Relaxed structures: Er on Ga2AsSb(001)

The contact is strained to fit the semiconductor's face, in one or more orientations, and the learned potential PET-MAD chose the terminations. DFT then relaxed each cell, with the semiconductor's middle held.

A periodic cell with two interfaces (As16Er33Ga24Sb12), relaxed in r2SCAN:
85
Lattice="4.1757 4.1757 0 -8.3514 4.1757 0 -4.968 -0.2279 42.6942" pbc="T T T"
Ga -2.088 2.088 0
Ga 2.088 2.088 0
Ga -2.088 6.264 0
Sb -4.176 2.088 1.579
Sb 0 2.088 1.579
Sb -4.176 6.264 1.579
Ga -8.351 4.176 3.158
Ga -4.176 4.176 3.158
Ga 0 4.176 3.158
As -6.264 4.176 4.531
As -2.088 4.176 4.531
As 2.088 4.176 4.531
Ga -2.128 2.041 5.893
Ga -2.157 6.317 5.875
Ga -6.393 6.252 5.982
Sb -4.243 1.826 7.433
Sb -4.224 6.609 7.493
Sb -0.187 2.064 7.727
Ga -3.518 4.213 8.356
Ga -0.996 4.139 9.62
Ga -9.161 4.351 9.82
As -5.181 4.22 10.293
Er -3.161 2.136 10.404
Er -7.056 6.345 10.353
Er -3.03 6.297 10.449
Er -0.908 4.127 12.639
Er -9.252 4.262 12.635
Er -5.13 4.145 12.961
As -3 2.093 13.237
As -7.132 6.401 13.26
As -3.056 6.198 13.376
Er -2.779 3.941 15.675
Er 0.782 4.747 15.678
Er -8.455 5.654 15.721
Er -5.138 6.382 15.684
Er -6.024 2.984 15.965
Er -0.696 3.369 18.531
Er -4.012 2.474 18.586
Er -9.893 4.205 18.573
Er -6.581 5.045 18.611
Er -3.263 5.854 18.637
Er -7.992 3.639 21.441
Er -4.675 4.378 21.374
Er -1.243 5.24 21.36
Er -2.124 1.955 21.467
Er -7.076 6.937 21.47
Er -3.173 5.786 24.027
Er -4.07 2.526 24.307
Er -0.643 3.174 24.271
Er -10.042 4.232 24.412
Er -6.517 4.972 24.377
As -6.268 2.737 26.362
As -2.174 2.585 26.726
As -6.419 6.859 26.826
Er -4.334 0.615 27.16
Er -4.382 4.725 27.255
Er -8.295 4.692 27.412
Ga -7.046 1.66 29.479
Er -2.112 2.898 29.716
Ga -6.239 3.975 29.669
Er -6.376 6.774 29.872
Sb -4.288 0.935 30.043
Ga -8.687 4.818 30.276
Sb -4.376 4.586 31.61
Er -7.326 3.33 32.401
Sb -8.385 6.455 32.371
Er -11.059 5.023 32.727
Ga -1.155 4.613 33.853
Ga -9.411 3.204 34.27
Ga -4.991 4.89 34.35
As -7.123 3.896 35.357
As -2.952 3.925 35.403
As -11.473 3.979 35.461
Ga -7.03 1.844 36.79
Ga -2.877 1.86 36.811
Ga -7.079 6.002 36.755
Sb -4.968 1.86 38.368
Sb -9.144 6.036 38.368
Sb -4.968 6.036 38.368
Ga -9.144 3.948 39.947
Ga -4.968 3.948 39.947
Ga -0.792 3.948 39.947
As -11.232 3.948 41.32
As -7.056 3.948 41.32
As -2.88 3.948 41.32
